Relaxed surfaces of CaVO2 (R-3m)

Miller indices refer to the conventional cell with roughly a = 3.3 Å, c = 15.4 Å. A slab's termination, or an adsorbate's site, needn't be the most stable one. Unless it was free, the lattice is the bulk crystal's, which may come from another functional.

A (10-14) slab with H added as an adsorbate (8 Ca, 1 H, 16 O and 8 V atoms, net moment 0.5 μB), relaxed in RPBE with the first 16 atoms held:
33
Lattice="6.4407 0 0 0 6.505 0 0 0 22.0639" pbc="T T F"
O 5.118 1.593 6.282
Ca 3.339 3.24 6.265
O 5.118 4.845 6.282
Ca 3.339 6.493 6.265
O 1.652 1.585 6.464
V 0.15 3.163 6.506
O 1.652 4.838 6.464
V 0.15 6.416 6.506
O 0.335 0.044 8.581
Ca 5.005 1.627 8.631
V 1.827 1.69 8.635
O 0.335 3.296 8.581
V 1.827 4.943 8.635
Ca 5.005 4.88 8.631
O 3.297 0.03 8.67
O 3.297 3.283 8.67
O 1.996 1.589 10.906
Ca 0.277 3.22 10.943
V 3.447 3.172 10.923
O 2.007 4.861 10.888
Ca 0.281 6.503 10.948
O 4.971 1.584 10.958
O 4.947 4.838 10.98
V 3.479 6.482 10.969
O 3.556 3.246 13.025
V 5.097 4.873 13.048
O 3.568 6.484 13.067
V 4.968 1.604 13.212
O 0.103 3.224 13.245
Ca 1.891 4.846 13.315
O 0.146 6.432 13.25
Ca 1.87 1.598 13.46
H 4.644 1.607 14.937

A (10-14) slab with H added as an adsorbate (8 Ca, 1 H, 16 O and 8 V atoms, net moment 0.2 μB), relaxed in RPBE with the first 16 atoms held:
33
Lattice="6.4407 0 0 0 6.505 0 0 0 22.0639" pbc="T T F"
O 5.118 1.593 6.282
Ca 3.339 3.24 6.265
O 5.118 4.845 6.282
Ca 3.339 6.493 6.265
O 1.652 1.585 6.464
V 0.15 3.163 6.506
O 1.652 4.838 6.464
V 0.15 6.416 6.506
O 0.335 0.044 8.581
Ca 5.005 1.627 8.631
V 1.827 1.69 8.635
O 0.335 3.296 8.581
V 1.827 4.943 8.635
Ca 5.005 4.88 8.631
O 3.297 0.03 8.67
O 3.297 3.283 8.67
O 2.008 1.606 10.868
O 2.006 4.85 10.869
V 3.429 6.439 10.923
Ca 0.319 6.5 10.93
O 4.943 1.591 10.952
Ca 0.329 3.243 10.986
V 3.434 3.193 10.999
O 4.938 4.821 10.964
O 3.523 0.013 12.964
V 4.963 1.672 12.99
V 4.971 4.899 12.983
O 3.488 3.275 13.138
O 6.374 6.464 13.166
O 0.008 3.238 13.297
Ca 1.777 1.533 13.668
Ca 1.78 4.948 13.669
H 1.922 6.498 15.28

A (10-14) slab (8 Ca, 16 O and 8 V atoms), relaxed in RPBE with the first 16 atoms held:
32
Lattice="6.4407 0 0 0 6.505 0 0 0 22.0639" pbc="T T F"
O 5.118 1.593 6.282
Ca 3.339 3.24 6.265
O 5.118 4.845 6.282
Ca 3.339 6.493 6.265
O 1.652 1.585 6.464
V 0.15 3.163 6.506
O 1.652 4.838 6.464
V 0.15 6.416 6.506
O 0.335 0.044 8.581
Ca 5.005 1.627 8.631
V 1.827 1.69 8.635
O 0.335 3.296 8.581
V 1.827 4.943 8.635
Ca 5.005 4.88 8.631
O 3.297 0.03 8.67
O 3.297 3.283 8.67
O 1.997 1.59 10.894
Ca 0.291 3.247 10.933
V 3.469 3.179 10.929
O 1.999 4.841 10.893
V 3.466 6.433 10.926
Ca 0.292 6.5 10.932
O 4.963 1.575 10.982
O 4.96 4.828 10.987
O 3.645 0.042 13.101
V 5.14 1.715 13.055
O 3.645 3.288 13.105
V 5.154 4.968 13.061
O 0.18 0.027 13.289
Ca 1.952 1.632 13.294
O 0.18 3.286 13.287
Ca 1.964 4.887 13.294

A (10-14) slab (12 Ca, 24 O and 12 V atoms), relaxed in r2SCAN+U:
48
Lattice="6.3658 0 0 0 6.4388 0 0 0 26.4912" pbc="T T F"
O 5.014 1.59 7.54
Ca 3.29 3.21 7.525
O 5.014 4.809 7.54
Ca 3.29 6.429 7.525
O 1.632 1.587 7.667
V 0.14 3.182 7.701
O 1.632 4.806 7.667
V 0.14 6.401 7.701
O 0.299 0.027 9.798
V 1.796 1.649 9.847
Ca 4.949 1.615 9.847
O 0.299 3.246 9.798
Ca 4.949 4.835 9.847
V 1.796 4.869 9.847
O 3.278 0.022 9.881
O 3.278 3.242 9.881
O 1.949 1.59 12.042
O 1.949 4.81 12.042
Ca 0.257 3.214 12.114
V 3.44 3.187 12.11
Ca 0.257 6.434 12.114
V 3.44 6.407 12.11
O 4.934 1.591 12.193
O 4.934 4.811 12.193
O 3.598 0.019 14.298
O 3.598 3.238 14.298
O 0.217 0.019 14.449
Ca 1.909 1.615 14.377
V 5.092 1.642 14.382
O 0.217 3.239 14.449
Ca 1.909 4.834 14.377
V 5.092 4.861 14.382
O 5.254 1.588 16.61
V 0.37 3.18 16.644
Ca 3.583 3.214 16.644
O 5.254 4.807 16.61
V 0.37 6.399 16.644
Ca 3.583 6.433 16.644
O 1.867 1.583 16.693
O 1.867 4.802 16.693
O 0.535 0.023 18.824
V 2.027 1.647 18.79
O 0.535 3.243 18.824
V 2.027 4.867 18.79
O 3.519 0.02 18.951
Ca 5.242 1.619 18.966
O 3.519 3.24 18.951
Ca 5.242 4.839 18.966
